Relaxed structures from a DFT study of interstitial Co at the Lomer edge dislocation in Si (Fd-3m)

They can include metastable forms and reference structures, such as a clean host or a free molecule. Learned potentials proposed many of the starting structures, and made any amorphous part.

The defect in the dipole's cell (CoSi560, charge +1, net moment 0.1 μB), relaxed in r2SCAN:
561
Lattice="19.118 -19.3038 -1.9265 19.1181 19.3038 1.9234 0 0 15.3992" pbc="T T T"
Si 19.214 -17.242 -0.001
Si 21.225 -15.861 -0.003
Si 17.407 -15.829 0.001
Si 15.894 -11.684 -0.002
Si 19.63 -11.738 -0.002
Si 23.469 -11.73 -0.003
Si 12.127 -11.561 -0.001
Si 25.447 -10.366 -0.002
Si 10.194 -10.296 -0.001
Si 14.05 -10.296 -0.001
Si 17.782 -10.321 -0.002
Si 21.551 -10.344 -0.002
Si 8.274 -6.475 0
Si 12.112 -6.474 -0.001
Si 15.821 -6.311 -0.001
Si 19.522 -6.195 -0.002
Si 23.385 -6.168 -0.002
Si 31.247 -6.055 0.01
Si 27.339 -6.033 -0.004
Si 10.193 -5.238 -0.001
Si 6.493 -5.022 0
Si 13.895 -5.022 -0.001
Si 17.572 -4.814 -0.002
Si 21.385 -4.806 -0.002
Si 33.346 -4.824 0.049
Si 25.273 -4.741 -0.002
Si 29.294 -4.556 -0.003
Co 32.289 -2.807 -0.026
Si 9.005 -1.243 -0.001
Si 11.385 -1.243 0
Si 5.421 -0.762 -0.001
Si 14.97 -0.762 -0.001
Si 1.558 -0.701 -0.001
Si 18.839 -0.708 -0.001
Si 22.709 -0.668 -0.001
Si 35.932 -0.65 -0.003
Si 26.644 -0.548 0
Si 32.063 -0.512 -0.049
Si 18.864 -18.581 1.927
Si 17.59 -14.48 1.926
Si 21.401 -14.492 1.923
Si 19.537 -13.102 1.925
Si 23.399 -13.132 1.923
Si 15.827 -12.996 1.924
Si 10.193 -9.016 1.925
Si 14.048 -9.013 1.924
Si 17.779 -8.985 1.923
Si 21.547 -8.954 1.923
Si 25.443 -8.933 1.923
Si 29.299 -8.932 1.929
Si 8.262 -7.749 1.925
Si 12.125 -7.748 1.925
Si 15.891 -7.623 1.924
Si 19.622 -7.562 1.923
Si 23.462 -7.568 1.923
Si 27.366 -7.482 1.922
Si 10.194 -3.993 1.924
Si 6.589 -3.722 1.925
Si 13.8 -3.722 1.924
Si 17.378 -3.458 1.923
Si 21.199 -3.436 1.923
Si 25.133 -3.346 1.924
Si 33.541 -3.326 1.914
Si 29.242 -3.114 1.938
Si 8.508 -2.475 1.924
Si 11.881 -2.476 1.925
Si 4.996 -2.094 1.925
Si 15.395 -2.094 1.924
Si 19.188 -2.05 1.924
Si 23.038 -2.02 1.924
Si 35.606 -1.997 1.931
Si 27.015 -1.897 1.929
Si 31.472 -1.917 1.898
Si 7.944 1.899 1.924
Si 12.446 1.898 1.924
Si 3.948 2.026 1.925
Si 16.445 2.024 1.924
Si 20.302 2.055 1.924
Si 24.1 2.097 1.925
Si 34.549 2.118 1.92
Si 27.629 2.467 1.921
Si 31.006 2.47 1.926
Si 10.195 3.116 1.924
Si 6.05 3.347 1.924
Si 14.341 3.346 1.925
Si 18.287 3.439 1.925
Si 22.116 3.46 1.925
Si 25.707 3.713 1.923
Si 32.926 3.718 1.923
Si 29.317 3.985 1.923
Si 8.255 7.486 1.925
Si 12.128 7.488 1.924
Si 16.034 7.575 1.924
Si 19.877 7.565 1.924
Si 23.612 7.619 1.924
Si 27.382 7.739 1.923
Si 10.189 8.929 1.926
Si 14.054 8.94 1.924
Si 17.953 8.96 1.924
Si 21.724 8.984 1.924
Si 25.458 9.005 1.923
Si 23.685 12.993 1.923
Si 16.152 13.134 1.904
Si 19.983 13.113 1.922
Si 18.13 14.52 1.92
Si 21.935 14.492 1.923
Si 21.222 -15.861 3.848
Si 17.391 -15.845 3.844
Si 15.893 -11.684 3.849
Si 19.63 -11.737 3.849
Si 23.469 -11.73 3.847
Si 12.126 -11.563 3.85
Si 25.447 -10.366 3.848
Si 14.049 -10.297 3.849
Si 17.781 -10.321 3.849
Si 21.551 -10.343 3.849
Si 8.273 -6.474 3.85
Si 12.112 -6.474 3.849
Si 15.821 -6.31 3.849
Si 19.523 -6.194 3.848
Si 23.386 -6.167 3.849
Si 31.259 -6.026 3.844
Si 10.192 -5.238 3.849
Si 6.491 -5.022 3.85
Si 13.895 -5.022 3.849
Si 17.573 -4.814 3.848
Si 21.386 -4.806 3.849
Si 25.274 -4.741 3.849
Si 33.315 -4.717 3.837
Si 9.004 -1.243 3.849
Si 11.384 -1.243 3.85
Si 14.97 -0.762 3.849
Si 1.553 -0.703 3.85
Si 18.84 -0.708 3.849
Si 22.712 -0.667 3.849
Si 31.975 -0.566 3.807
Si 7.55 0.549 3.849
Si 12.839 0.549 3.85
Si 3.612 0.673 3.849
Si 16.779 0.671 3.849
Si 20.652 0.712 3.849
Si 34.11 0.765 3.827
Si 28.123 1.233 3.846
Si 30.508 1.227 3.843
Si 10.194 4.577 3.849
Si 6.173 4.744 3.849
Si 14.216 4.744 3.85
Si 18.107 4.81 3.849
Si 21.924 4.816 3.85
Si 25.609 5.016 3.848
Si 33.018 5.019 3.847
Si 29.315 5.23 3.848
Si 12.155 6.041 3.85
Si 16.107 6.172 3.85
Si 19.974 6.197 3.849
Si 23.682 6.306 3.849
Si 27.393 6.466 3.849
Si 31.234 6.468 3.847
Si 21.723 10.321 3.849
Si 25.457 10.289 3.849
Si 14.053 10.378 3.847
Si 17.953 10.354 3.848
Si 16.035 11.745 3.846
Si 19.879 11.745 3.848
Si 23.614 11.68 3.848
Si 22.132 15.847 3.849
Si 20.327 17.259 3.846
Si 19.21 -17.243 3.851
Si 10.194 -10.296 3.85
Si 27.333 -6.041 3.852
Si 29.286 -4.579 3.854
Si 5.419 -0.762 3.85
Si 35.931 -0.654 3.853
Si 26.649 -0.544 3.852
Si 24.521 0.767 3.851
Si 8.232 6.039 3.85
Si 12.112 11.812 3.86
Si 18.316 15.881 3.852
Si 18.853 -18.59 5.772
Si 17.582 -14.489 5.769
Si 21.401 -14.491 5.771
Si 19.533 -13.108 5.771
Si 23.399 -13.131 5.772
Si 15.825 -12.999 5.773
Si 10.193 -9.016 5.775
Si 14.048 -9.012 5.774
Si 17.779 -8.985 5.773
Si 21.548 -8.953 5.772
Si 25.443 -8.934 5.775
Si 29.309 -8.921 5.774
Si 8.262 -7.749 5.775
Si 12.125 -7.748 5.774
Si 15.891 -7.623 5.774
Si 19.623 -7.562 5.773
Si 23.464 -7.568 5.773
Si 27.367 -7.484 5.776
Si 10.193 -3.992 5.774
Si 6.585 -3.721 5.774
Si 13.801 -3.721 5.774
Si 17.381 -3.458 5.773
Si 21.207 -3.435 5.773
Si 25.153 -3.342 5.773
Si 33.462 -3.339 5.774
Si 29.303 -3.11 5.77
Si 8.506 -2.476 5.774
Si 11.881 -2.476 5.775
Si 4.99 -2.095 5.774
Si 15.397 -2.095 5.774
Si 19.192 -2.05 5.774
Si 23.049 -2.019 5.774
Si 35.571 -2.016 5.77
Si 27.048 -1.895 5.773
Si 31.564 -1.899 5.753
Si 7.943 1.899 5.774
Si 12.446 1.899 5.774
Si 3.945 2.025 5.774
Si 16.445 2.024 5.774
Si 20.302 2.055 5.774
Si 24.099 2.098 5.775
Si 34.523 2.093 5.762
Si 27.625 2.468 5.771
Si 31.006 2.459 5.772
Si 10.194 3.116 5.775
Si 6.048 3.347 5.774
Si 14.341 3.347 5.775
Si 18.287 3.44 5.775
Si 22.115 3.461 5.775
Si 25.704 3.715 5.773
Si 32.922 3.714 5.77
Si 29.318 3.979 5.769
Si 8.254 7.484 5.777
Si 12.129 7.489 5.774
Si 16.034 7.576 5.774
Si 19.876 7.566 5.773
Si 23.612 7.619 5.774
Si 27.382 7.738 5.775
Si 10.188 8.927 5.779
Si 14.055 8.943 5.773
Si 17.953 8.962 5.773
Si 21.724 8.984 5.774
Si 25.458 9.005 5.774
Si 23.683 12.993 5.774
Si 19.976 13.113 5.773
Si 16.1 13.158 5.764
Si 18.112 14.505 5.77
Si 21.93 14.49 5.773
Si 19.21 -17.243 7.692
Si 21.223 -15.861 7.694
Si 17.393 -15.843 7.694
Si 15.892 -11.685 7.698
Si 19.63 -11.737 7.693
Si 23.469 -11.731 7.697
Si 12.126 -11.564 7.698
Si 25.446 -10.368 7.698
Si 10.194 -10.297 7.699
Si 14.049 -10.297 7.698
Si 17.781 -10.322 7.697
Si 21.551 -10.344 7.695
Si 8.273 -6.474 7.699
Si 12.113 -6.473 7.699
Si 15.822 -6.31 7.698
Si 19.525 -6.194 7.697
Si 23.391 -6.166 7.698
Si 27.345 -6.033 7.697
Si 31.273 -6.027 7.701
Si 10.193 -5.237 7.699
Si 6.491 -5.022 7.699
Si 13.896 -5.022 7.699
Si 17.574 -4.814 7.698
Si 21.389 -4.805 7.698
Si 25.282 -4.739 7.697
Si 33.339 -4.735 7.705
Si 29.307 -4.568 7.696
Si 9.003 -1.243 7.698
Si 11.384 -1.243 7.699
Si 5.416 -0.763 7.699
Si 14.971 -0.763 7.698
Si 1.547 -0.707 7.698
Si 18.841 -0.708 7.698
Si 22.715 -0.667 7.698
Si 35.909 -0.666 7.695
Si 26.657 -0.547 7.698
Si 31.963 -0.547 7.681
Si 7.549 0.549 7.699
Si 12.839 0.548 7.699
Si 3.608 0.671 7.698
Si 16.78 0.671 7.699
Si 20.653 0.712 7.699
Si 24.525 0.764 7.699
Si 34.097 0.764 7.689
Si 28.12 1.238 7.699
Si 30.502 1.237 7.702
Si 10.194 4.577 7.699
Si 6.172 4.744 7.699
Si 14.216 4.745 7.7
Si 18.107 4.811 7.699
Si 21.923 4.818 7.699
Si 25.61 5.015 7.7
Si 33.017 5.014 7.697
Si 29.319 5.221 7.698
Si 8.232 6.039 7.701
Si 12.155 6.042 7.7
Si 16.107 6.174 7.7
Si 19.972 6.199 7.7
Si 23.683 6.306 7.699
Si 27.398 6.46 7.698
Si 31.234 6.464 7.697
Si 21.724 10.32 7.699
Si 25.458 10.289 7.699
Si 14.055 10.38 7.697
Si 17.952 10.356 7.695
Si 16.034 11.747 7.69
Si 19.879 11.744 7.698
Si 23.614 11.679 7.698
Si 12.127 11.831 7.7
Si 22.123 15.846 7.698
Si 18.296 15.873 7.697
Si 20.313 17.255 7.696
Si 18.867 -18.58 9.617
Si 17.592 -14.478 9.613
Si 21.401 -14.493 9.621
Si 19.538 -13.101 9.617
Si 23.399 -13.133 9.622
Si 15.826 -12.998 9.623
Si 10.194 -9.016 9.623
Si 14.048 -9.013 9.622
Si 17.78 -8.985 9.622
Si 21.548 -8.954 9.621
Si 25.444 -8.933 9.621
Si 29.31 -8.919 9.625
Si 8.262 -7.749 9.624
Si 12.125 -7.748 9.623
Si 15.891 -7.623 9.623
Si 19.623 -7.562 9.622
Si 23.464 -7.568 9.621
Si 27.368 -7.482 9.621
Si 10.193 -3.992 9.624
Si 6.586 -3.721 9.624
Si 13.801 -3.721 9.623
Si 17.381 -3.458 9.622
Si 21.207 -3.435 9.622
Si 25.154 -3.342 9.622
Si 33.466 -3.34 9.635
Si 29.305 -3.109 9.62
Si 8.506 -2.475 9.623
Si 11.881 -2.476 9.624
Si 4.99 -2.095 9.624
Si 15.397 -2.095 9.623
Si 19.192 -2.05 9.623
Si 23.049 -2.019 9.623
Si 35.573 -2.015 9.623
Si 27.049 -1.895 9.622
Si 31.568 -1.9 9.607
Si 7.943 1.899 9.623
Si 12.446 1.898 9.624
Si 3.945 2.025 9.622
Si 16.445 2.024 9.624
Si 20.302 2.055 9.623
Si 24.1 2.097 9.622
Si 34.526 2.095 9.616
Si 27.627 2.467 9.628
Si 31.007 2.46 9.631
Si 10.195 3.116 9.624
Si 6.048 3.346 9.623
Si 14.341 3.346 9.624
Si 18.287 3.44 9.624
Si 22.116 3.46 9.623
Si 25.705 3.714 9.626
Si 32.922 3.714 9.624
Si 29.318 3.979 9.629
Si 8.258 7.489 9.625
Si 12.13 7.491 9.624
Si 16.034 7.578 9.624
Si 19.874 7.568 9.624
Si 23.613 7.618 9.625
Si 27.384 7.735 9.624
Si 10.193 8.935 9.626
Si 14.055 8.946 9.624
Si 17.95 8.966 9.624
Si 21.724 8.984 9.624
Si 25.46 9.002 9.623
Si 23.683 12.993 9.623
Si 16.112 13.143 9.62
Si 19.978 13.112 9.623
Si 18.114 14.502 9.621
Si 21.93 14.49 9.622
Si 19.215 -17.243 11.546
Si 21.226 -15.862 11.546
Si 17.411 -15.826 11.536
Si 15.894 -11.684 11.547
Si 19.63 -11.738 11.545
Si 23.469 -11.731 11.546
Si 12.127 -11.561 11.548
Si 25.447 -10.367 11.546
Si 10.195 -10.296 11.549
Si 14.05 -10.296 11.548
Si 17.782 -10.321 11.547
Si 21.551 -10.344 11.546
Si 8.273 -6.474 11.549
Si 12.112 -6.474 11.548
Si 15.821 -6.311 11.547
Si 19.523 -6.195 11.547
Si 23.386 -6.168 11.546
Si 27.336 -6.037 11.544
Si 10.193 -5.238 11.549
Si 6.491 -5.022 11.549
Si 13.895 -5.022 11.548
Si 17.573 -4.814 11.547
Si 21.386 -4.806 11.547
Si 25.275 -4.74 11.546
Si 29.289 -4.571 11.544
Si 9.004 -1.243 11.548
Si 11.384 -1.243 11.549
Si 5.419 -0.762 11.548
Si 14.971 -0.762 11.548
Si 1.555 -0.703 11.546
Si 18.84 -0.708 11.548
Si 22.712 -0.667 11.547
Si 35.934 -0.653 11.536
Si 31.989 -0.566 11.537
Si 26.649 -0.544 11.545
Si 7.551 0.549 11.548
Si 12.839 0.548 11.549
Si 3.613 0.673 11.547
Si 16.779 0.671 11.549
Si 20.652 0.712 11.548
Si 24.522 0.766 11.547
Si 34.117 0.769 11.55
Si 10.195 4.577 11.548
Si 6.173 4.744 11.547
Si 14.216 4.745 11.549
Si 18.108 4.811 11.548
Si 21.925 4.815 11.548
Si 33.017 5.016 11.549
Si 8.233 6.04 11.548
Si 12.155 6.042 11.548
Si 16.107 6.173 11.548
Si 19.975 6.197 11.547
Si 23.683 6.305 11.55
Si 31.234 6.467 11.548
Si 21.723 10.32 11.548
Si 25.458 10.289 11.547
Si 19.879 11.745 11.548
Si 23.614 11.68 11.547
Si 22.123 15.846 11.547
Si 18.297 15.873 11.546
Si 20.314 17.256 11.546
Si 31.262 -6.021 11.562
Si 33.319 -4.713 11.587
Si 28.127 1.229 11.552
Si 30.514 1.223 11.561
Si 25.61 5.014 11.552
Si 29.319 5.223 11.554
Si 27.397 6.46 11.551
Si 14.054 10.381 11.551
Si 17.951 10.357 11.551
Si 16.032 11.75 11.551
Si 12.127 11.834 11.556
Si 18.866 -18.584 13.473
Si 17.59 -14.481 13.47
Si 21.402 -14.492 13.471
Si 19.537 -13.103 13.471
Si 23.4 -13.132 13.471
Si 15.827 -12.996 13.472
Si 10.194 -9.016 13.474
Si 14.048 -9.012 13.473
Si 17.78 -8.985 13.472
Si 21.547 -8.954 13.471
Si 25.444 -8.933 13.471
Si 29.304 -8.927 13.472
Si 8.262 -7.748 13.474
Si 12.125 -7.748 13.473
Si 15.892 -7.623 13.473
Si 19.623 -7.562 13.472
Si 23.463 -7.568 13.472
Si 27.367 -7.481 13.472
Si 10.194 -3.993 13.474
Si 6.588 -3.722 13.474
Si 13.8 -3.722 13.473
Si 17.378 -3.458 13.472
Si 21.198 -3.436 13.472
Si 25.13 -3.346 13.471
Si 33.51 -3.286 13.495
Si 29.239 -3.099 13.458
Si 8.508 -2.476 13.473
Si 11.881 -2.477 13.474
Si 4.995 -2.094 13.473
Si 15.395 -2.095 13.473
Si 19.187 -2.051 13.473
Si 23.036 -2.02 13.472
Si 35.602 -1.991 13.463
Si 27.01 -1.895 13.469
Si 31.441 -1.854 13.461
Si 7.945 1.899 13.473
Si 12.446 1.898 13.473
Si 3.949 2.026 13.472
Si 16.445 2.024 13.473
Si 20.303 2.055 13.473
Si 24.101 2.097 13.473
Si 34.555 2.123 13.458
Si 31.012 2.448 13.492
Si 27.633 2.462 13.478
Si 10.195 3.116 13.473
Si 6.051 3.347 13.473
Si 14.341 3.347 13.474
Si 18.288 3.439 13.474
Si 22.117 3.46 13.474
Si 25.71 3.711 13.476
Si 32.924 3.713 13.474
Si 29.326 3.973 13.479
Si 8.256 7.486 13.473
Si 12.129 7.489 13.473
Si 16.035 7.575 13.473
Si 19.879 7.563 13.472
Si 23.612 7.619 13.474
Si 27.382 7.74 13.473
Si 10.191 8.93 13.473
Si 14.055 8.942 13.473
Si 17.956 8.957 13.47
Si 21.724 8.984 13.473
Si 25.458 9.005 13.472
Si 23.683 12.993 13.472
Si 19.977 13.113 13.473
Si 16.103 13.157 13.479
Si 18.114 14.506 13.473
Si 21.93 14.491 13.472
Si 7.552 0.55 15.398
Si 12.839 0.549 15.399
Si 3.616 0.674 15.398
Si 16.779 0.671 15.399
Si 20.651 0.712 15.398
Si 24.519 0.765 15.399
Si 34.148 0.815 15.384
Si 28.127 1.222 15.402
Si 30.516 1.207 15.422
Si 10.195 4.577 15.398
Si 6.173 4.744 15.398
Si 14.216 4.744 15.399
Si 18.108 4.81 15.399
Si 21.925 4.815 15.399
Si 25.61 5.015 15.398
Si 33.019 5.018 15.397
Si 29.317 5.229 15.397
Si 8.233 6.04 15.398
Si 12.155 6.041 15.398
Si 16.107 6.172 15.399
Si 19.974 6.197 15.398
Si 23.683 6.306 15.398
Si 27.395 6.464 15.397
Si 31.235 6.468 15.397
Si 17.96 10.346 15.394
Si 21.724 10.32 15.398
Si 25.458 10.29 15.397
Si 14.054 10.376 15.399
Si 16.042 11.732 15.385
Si 19.88 11.745 15.397
Si 23.615 11.68 15.397
Si 12.12 11.82 15.4
Si 22.13 15.847 15.397
Si 18.314 15.882 15.391
Si 20.326 17.261 15.396
